Relaxed surfaces of PrNi2Bi2 (P4/nmm)

Miller indices refer to the conventional cell with roughly a = 4.7 Å, c = 10.3 Å. A slab's termination, or an adsorbate's site, needn't be the most stable one. Unless it was free, the lattice is the bulk crystal's, which may come from another functional.

A (211) slab (24 Bi, 24 Ni and 12 Pr atoms), relaxed in r2SCAN with the first 24 atoms held:
60
Lattice="10.3641 0 0 -4.1456 10.336 0 0 0 28.2145" pbc="T T F"
Ni 2.591 1.559 11.841
Bi 5.7 6.727 11.841
Pr 3.627 9.598 12.312
Pr 0.518 4.064 12.386
Ni 5.7 1.767 12.857
Bi -1.555 6.935 12.857
Bi 0.518 0.531 13.11
Ni 3.627 5.71 13.108
Bi 3.627 3.21 13.619
Ni 6.737 8.367 13.621
Ni 8.809 1.975 13.872
Bi 1.555 7.143 13.872
Pr -0.518 10.013 14.342
Pr 6.737 4.48 14.417
Ni 1.555 2.182 14.887
Bi 4.664 7.35 14.887
Bi 6.737 0.947 15.14
Ni -0.518 6.125 15.138
Bi -0.518 3.626 15.65
Ni 2.591 8.783 15.652
Ni 4.664 2.39 15.903
Bi -2.591 7.558 15.903
Pr 9.846 0.093 16.373
Pr 2.591 4.895 16.448
Bi 2.024 2.961 7.907
Bi 6.555 5.903 8.592
Pr -1.288 3.269 8.841
Bi 4.574 10.169 9.003
Bi -0.637 6.612 9.418
Ni 3.129 1.352 9.538
Ni 1.123 4.683 9.644
Ni 4.949 7.69 9.612
Ni 1.107 2.297 10.214
Ni 6.964 1.098 10.413
Pr 4.405 3.769 10.443
Pr -2.737 9.2 10.403
Bi 2.621 6.65 10.538
Ni 7.805 5.488 10.899
Bi 4.723 0.047 11.015
Ni 9.477 1.352 11.012
Ni 0.507 7.86 11.56
Bi 7.669 3.085 11.77
Ni 7.707 2.643 16.857
Bi 0.525 7.819 16.912
Bi 2.64 1.118 16.967
Ni 5.701 6.614 17.211
Bi 5.69 4.06 17.737
Ni 0.758 2.792 17.876
Ni -1.595 9.031 17.864
Pr 5.854 0.405 18.201
Bi 3.628 7.898 18.232
Pr -1.374 5.389 18.273
Ni 3.418 3.044 18.385
Bi 8.849 1.949 19.125
Ni 1.315 6.884 19.146
Ni 5.246 9.783 19.063
Bi 6.904 7.844 19.391
Bi 1.685 4.398 19.747
Pr 1.536 0.824 19.912
Bi -0.31 8.638 20.184

A (112) slab (16 Bi, 16 Ni and 8 Pr atoms), relaxed in r2SCAN with the first 20 atoms held:
40
Lattice="6.5548 0 0 0 12.0624 0 0 0 25.2062" pbc="T T F"
Ni 3.277 2.628 10.531
Bi 3.277 8.669 10.537
Pr 0 9.578 11.126
Bi 1.639 0.688 11.227
Bi 4.916 0.688 11.227
Ni 1.639 6.719 11.227
Ni 4.916 6.719 11.227
Pr 0 3.861 11.329
Bi 3.277 4.77 11.918
Ni 3.277 10.811 11.924
Ni 0 0.847 13.283
Bi 0 6.888 13.288
Pr 3.277 7.797 13.877
Ni 1.639 4.939 13.979
Ni 4.916 4.939 13.979
Bi 1.639 10.97 13.979
Bi 4.916 10.97 13.979
Pr 3.277 2.08 14.08
Bi 0 2.989 14.669
Ni 0 9.03 14.675
Bi 0 10.431 7.654
Bi 1.723 2.29 8.162
Bi 4.831 2.29 8.162
Ni 0 4.066 8.421
Pr 3.277 11.324 8.698
Pr 3.277 5.398 8.864
Ni 1.3 8.582 8.905
Ni 5.255 8.582 8.905
Ni 0 0.51 9.166
Bi 0 6.4 9.162
Bi 3.277 5.258 16.045
Ni 3.277 11.148 16.041
Ni 1.977 3.076 16.302
Ni 4.578 3.076 16.302
Pr 0 6.26 16.342
Pr 0 0.334 16.508
Ni 3.277 7.592 16.785
Bi 1.554 9.368 17.044
Bi 5.001 9.368 17.044
Bi 3.277 1.227 17.553

A (103) slab (16 Bi, 16 Ni and 8 Pr atoms), relaxed in r2SCAN with the first 20 atoms held:
40
Lattice="4.6349 0 0 0 17.2012 0 0 0 25.1098" pbc="T T F"
Ni 1.159 6.898 10.509
Bi 3.476 15.498 10.509
Bi 1.159 4.282 10.853
Ni 3.476 12.889 10.862
Pr 1.159 10.151 11.04
Pr 3.476 1.771 11.341
Bi 3.476 7.64 11.528
Ni 1.159 16.234 11.519
Ni 3.476 5.024 11.873
Bi 1.159 13.625 11.873
Ni 1.159 3.151 13.237
Bi 3.476 11.752 13.237
Bi 1.159 0.535 13.582
Ni 3.476 9.142 13.591
Pr 1.159 6.405 13.768
Pr 3.476 15.225 14.07
Ni 1.159 12.488 14.248
Bi 3.476 3.893 14.256
Ni 3.476 1.278 14.601
Bi 1.159 9.878 14.601
Bi 3.476 2.309 7.603
Bi 1.159 7.799 8.03
Ni 3.476 16.924 8.278
Ni 1.159 10.322 8.463
Bi 3.476 11.496 8.538
Pr 1.159 13.821 8.725
Ni 1.159 2.842 8.763
Pr 3.476 5.491 8.844
Ni 3.476 8.837 9.017
Bi 1.159 0.266 9.054
Bi 3.476 7.909 16.055
Ni 1.159 16.54 16.093
Pr 1.159 2.684 16.266
Ni 3.476 5.334 16.347
Pr 3.476 11.556 16.385
Bi 1.159 13.88 16.572
Ni 3.476 15.055 16.647
Ni 1.159 8.453 16.831
Bi 3.476 0.376 17.08
Bi 1.159 5.866 17.507

A (113) slab (40 Bi, 40 Ni and 20 Pr atoms), relaxed in r2SCAN with the first 40 atoms held:
100
Lattice="13.1096 0 0 3.2774 14.1141 0 0 0 27.3167" pbc="T T F"
Ni 6.555 10.653 11.46
Ni 13.11 10.653 11.46
Bi 4.916 8.614 11.765
Bi 8.194 8.614 11.765
Bi 11.471 8.614 11.765
Bi 14.748 8.614 11.765
Ni 6.555 6.575 12.07
Ni 13.11 6.575 12.07
Pr 3.277 11.706 12.483
Pr 9.832 11.706 12.483
Bi 3.277 2.462 12.643
Bi 9.832 2.462 12.643
Ni 1.639 0.415 12.941
Ni 4.916 0.415 12.941
Ni 8.194 0.415 12.941
Ni 11.471 0.415 12.941
Bi 6.555 12.483 13.238
Bi 13.11 12.483 13.238
Pr 6.555 3.239 13.398
Pr 13.11 3.239 13.398
Ni 3.277 8.37 13.812
Ni 9.832 8.37 13.812
Bi 1.639 6.331 14.116
Bi 4.916 6.331 14.116
Bi 8.194 6.331 14.116
Bi 11.471 6.331 14.116
Ni 3.277 4.292 14.421
Ni 9.832 4.292 14.421
Pr 6.555 9.423 14.834
Pr 13.11 9.423 14.834
Bi 6.555 0.179 14.995
Bi 13.11 0.179 14.995
Ni 4.916 12.246 15.292
Ni 8.194 12.246 15.292
Ni 11.471 12.246 15.292
Ni 14.748 12.246 15.292
Bi 3.277 10.2 15.589
Bi 9.832 10.2 15.589
Pr 3.277 0.956 15.75
Pr 9.832 0.956 15.75
Bi 3.212 6.784 7.932
Bi 9.901 6.794 7.938
Pr 13.109 2.498 8.115
Bi 9.751 2.398 8.248
Bi 3.358 2.387 8.252
Ni 1.992 4.61 8.79
Ni 11.116 4.619 8.791
Ni 4.441 4.697 8.864
Ni 8.666 4.708 8.859
Pr 6.556 7.551 9.065
Pr 13.116 7.612 9.052
Bi 4.994 10.761 9.112
Bi 8.146 10.806 9.135
Bi 11.541 10.812 9.14
Bi 14.705 10.826 9.14
Ni 3.258 8.773 9.687
Ni 9.838 8.786 9.685
Ni 3.337 12.559 9.755
Ni 9.842 12.56 9.845
Bi 6.554 4.532 10.329
Pr 6.548 13.792 10.277
Pr 13.115 13.81 10.291
Ni 1.849 2.633 10.438
Ni 11.261 2.635 10.432
Bi 13.109 4.632 10.443
Ni 4.681 2.638 10.477
Ni 8.434 2.651 10.475
Bi 6.56 0.762 10.817
Bi 13.111 0.691 10.869
Pr 3.297 5.529 11.194
Pr 9.812 5.526 11.198
Ni 6.503 5.963 16.227
Ni 13.097 6.085 16.194
Bi 4.96 3.771 16.364
Bi 8.178 3.909 16.385
Bi 1.614 3.974 16.653
Bi 11.391 4.008 16.76
Pr 3.26 7.168 16.881
Pr 9.831 7.197 16.882
Ni 12.993 1.919 16.978
Ni 7.839 9.846 17.221
Ni 5.269 9.89 17.226
Ni 11.836 10.036 17.178
Ni 14.406 10.021 17.21
Bi 6.597 12.117 17.398
Bi 13.142 12.237 17.435
Ni 7.04 1.71 17.544
Pr 3.433 12.903 17.842
Pr 9.781 12.964 17.968
Bi 6.524 7.775 18.144
Bi 13.1 7.934 18.061
Ni 9.451 2.779 18.249
Ni 8.95 0.299 18.332
Ni 3.469 3.058 18.282
Ni 3.138 0.277 18.432
Pr 6.441 4.507 19.034
Bi 11.35 1.254 19.055
Bi 1.36 1.856 19.269
Bi 5.032 1.492 19.598
Bi 8.029 1.785 20.186

A (113) slab (20 Bi, 20 Ni and 10 Pr atoms), relaxed in r2SCAN with the first 18 atoms held:
50
Lattice="6.5548 0 0 3.2774 14.1141 0 0 0 26.9035" pbc="T T F"
Ni 1.639 4.982 11.612
Ni 4.916 4.982 11.612
Bi 3.277 2.935 11.909
Pr 6.555 7.806 12.07
Ni 3.277 12.936 12.483
Bi 4.916 10.897 12.787
Bi 8.194 10.897 12.787
Ni 3.277 8.859 13.092
Pr 6.555 13.989 13.505
Bi 6.555 4.745 13.666
Ni 1.639 2.699 13.963
Ni 4.916 2.699 13.963
Bi 6.555 0.652 14.26
Pr 3.277 5.522 14.421
Ni 6.555 10.653 14.834
Bi 4.916 8.614 15.139
Bi 8.194 8.614 15.139
Ni 6.555 6.575 15.443
Bi 2.252 1.799 7.353
Bi 5.213 2.038 8.005
Bi 6.59 9.208 8.803
Pr 3.402 4.873 8.937
Ni 0.618 0.717 8.982
Bi 6.59 4.841 9.442
Ni 1.801 2.944 9.645
Ni 5.309 7.129 9.73
Ni 7.849 7.123 9.728
Ni 3.415 1.147 9.827
Pr 3.295 9.972 10.019
Bi 8.432 13.21 10.077
Bi 5.143 13.149 10.39
Ni 6.596 10.968 10.724
Pr 6.425 2.041 11.373
Bi 3.284 7.007 11.377
Pr 3.28 11.701 15.708
Bi 3.281 2.39 16.015
Ni 1.366 0.443 16.503
Ni 5.198 0.439 16.519
Bi 6.559 12.588 16.494
Pr 6.553 3.402 16.633
Ni 3.247 4.631 17.154
Ni 3.285 8.445 17.211
Bi 1.576 6.421 17.781
Bi 4.964 6.394 17.765
Pr 6.551 9.612 17.866
Ni 4.522 12.603 18.109
Ni 8.593 12.597 18.118
Pr 3.287 0.663 18.761
Bi 6.564 0.734 18.837
Bi 3.285 10.451 18.968

A (102) slab (16 Bi, 16 Ni and 8 Pr atoms), relaxed in r2SCAN with the first 16 atoms held:
40
Lattice="4.6349 0 0 0 13.7283 0 0 0 29.2558" pbc="T T F"
Ni 1.159 5.122 12.064
Bi 1.159 11.986 12.064
Bi 1.159 2.627 12.922
Bi 3.476 6.052 12.915
Ni 3.476 3.557 13.773
Bi 3.476 10.421 13.773
Pr 3.476 0.262 13.899
Ni 3.476 7.934 14.638
Ni 1.159 11.343 14.617
Pr 1.159 5.286 15.357
Ni 1.159 1.992 15.483
Bi 1.159 8.856 15.483
Bi 3.476 2.922 16.334
Bi 1.159 13.225 16.34
Ni 3.476 0.427 17.192
Bi 3.476 7.291 17.192
Bi 1.159 1.174 8.271
Pr 1.159 11.374 9.002
Bi 3.476 9.144 9.194
Bi 1.159 5.589 9.371
Ni 1.159 8.104 9.418
Ni 1.159 3.067 9.903
Bi 3.476 13.587 10.138
Ni 3.476 6.701 10.283
Pr 3.476 3.481 10.715
Ni 1.159 0.793 10.983
Ni 3.476 10.984 11.12
Pr 1.159 8.429 12.032
Pr 3.476 10.848 17.224
Ni 1.159 8.293 18.135
Ni 3.476 4.756 18.273
Pr 1.159 2.068 18.541
Ni 1.159 12.576 18.973
Bi 1.159 5.69 19.118
Ni 3.476 2.482 19.353
Ni 3.476 11.173 19.838
Bi 3.476 13.688 19.885
Bi 1.159 10.133 20.062
Pr 3.476 7.903 20.254
Bi 3.476 4.375 20.985

A (223) slab (32 Bi, 32 Ni and 16 Pr atoms), relaxed in r2SCAN with the first 32 atoms held:
80
Lattice="6.5548 0 0 3.2774 22.5125 0 0 0 27.7352" pbc="T T F"
Bi 1.639 1.692 11.656
Bi 4.916 1.692 11.656
Bi 3.277 5.828 11.843
Pr 3.277 21.044 11.943
Ni 6.555 14.073 12.202
Ni 4.916 18.218 12.393
Ni 8.194 18.218 12.393
Ni 6.555 22.364 12.584
Pr 3.277 15.393 12.843
Bi 6.555 8.097 12.944
Bi 4.916 12.232 13.131
Bi 8.194 12.232 13.131
Bi 6.555 16.368 13.317
Pr 3.277 9.072 13.418
Ni 6.555 2.101 13.677
Ni 1.639 6.246 13.868
Ni 4.916 6.246 13.868
Ni 6.555 10.392 14.059
Pr 3.277 3.421 14.318
Bi 3.277 18.637 14.418
Bi 1.639 0.26 14.605
Bi 4.916 0.26 14.605
Bi 6.555 4.396 14.791
Pr 6.555 19.612 14.892
Ni 3.277 12.641 15.151
Ni 4.916 16.787 15.342
Ni 8.194 16.787 15.342
Ni 3.277 20.933 15.533
Pr 6.555 13.962 15.792
Bi 3.277 6.665 15.893
Bi 1.639 10.801 16.079
Bi 4.916 10.801 16.079
Bi 4.84 2.944 8.331
Bi 1.649 3.024 8.345
Bi 3.281 21.512 8.416
Ni 6.459 4.9 8.532
Pr 3.277 6 8.726
Bi 6.559 7.404 8.829
Pr 6.549 22.509 9.325
Ni 6.568 1.341 9.607
Bi 4.972 13.442 9.921
Bi 8.117 13.419 9.914
Ni 3.252 15.255 9.906
Ni 4.573 19.801 9.859
Ni 8.54 19.803 9.854
Bi 3.277 9.378 10.025
Pr 6.557 16.582 10.21
Bi 3.277 17.658 10.375
Ni 3.266 3.48 10.5
Pr 6.551 10.448 10.721
Ni 1.548 7.639 10.931
Ni 5.008 7.64 10.929
Ni 3.282 11.738 11.113
Pr 6.557 4.807 11.275
Bi 6.558 20.031 11.469
Bi 3.28 14.988 16.232
Pr 6.554 7.688 16.449
Ni 3.247 0.489 16.617
Ni 1.44 4.808 16.921
Ni 5.155 4.807 16.938
Pr 6.623 2.043 17.067
Ni 3.276 9.074 17.305
Bi 6.514 17.377 17.352
Bi 3.322 2.9 17.461
Pr 3.215 18.373 17.539
Ni 7.851 15.257 17.844
Ni 6.934 19.761 17.771
Bi 4.93 21.342 17.811
Ni 5.248 15.228 17.872
Bi 8.413 21.713 17.984
Ni 6.553 11.248 18.094
Pr 3.294 12.596 18.394
Pr 3.276 6.648 19.106
Bi 6.56 5.457 19.184
Ni 6.629 7.952 19.174
Ni 2.098 4.12 19.27
Ni 4.448 4.152 19.317
Bi 6.575 13.569 19.334
Bi 4.869 9.724 19.463
Bi 1.739 9.79 19.496

A (100) slab (12 Bi, 12 Ni and 6 Pr atoms), relaxed in r2SCAN with the first 10 atoms held:
30
Lattice="4.6349 0 0 0 10.126 0 0 0 27.1474" pbc="T T F"
Ni 3.476 0 12.415
Bi 1.159 1.261 12.415
Ni 1.159 3.813 12.415
Bi 3.476 5.063 12.415
Pr 1.159 7.781 12.415
Ni 1.159 0 14.732
Pr 3.476 2.345 14.732
Bi 1.159 5.063 14.732
Ni 3.476 6.313 14.732
Bi 3.476 8.865 14.732
Bi 3.476 5.121 7.356
Bi 1.159 1.275 7.581
Ni 1.159 3.891 7.803
Pr 1.159 7.68 8.126
Ni 3.476 0.23 8.289
Ni 3.476 6.213 9.862
Ni 1.159 10.1 9.898
Pr 3.476 2.429 10.016
Bi 1.159 5.021 10.054
Bi 3.476 8.774 10.259
Bi 1.159 1.352 16.888
Bi 3.476 5.105 17.093
Pr 1.159 7.697 17.131
Ni 3.476 0.026 17.249
Ni 1.159 3.913 17.286
Ni 1.159 9.896 18.859
Pr 3.476 2.446 19.021
Ni 3.476 6.235 19.344
Bi 3.476 8.851 19.566
Bi 1.159 5.005 19.792
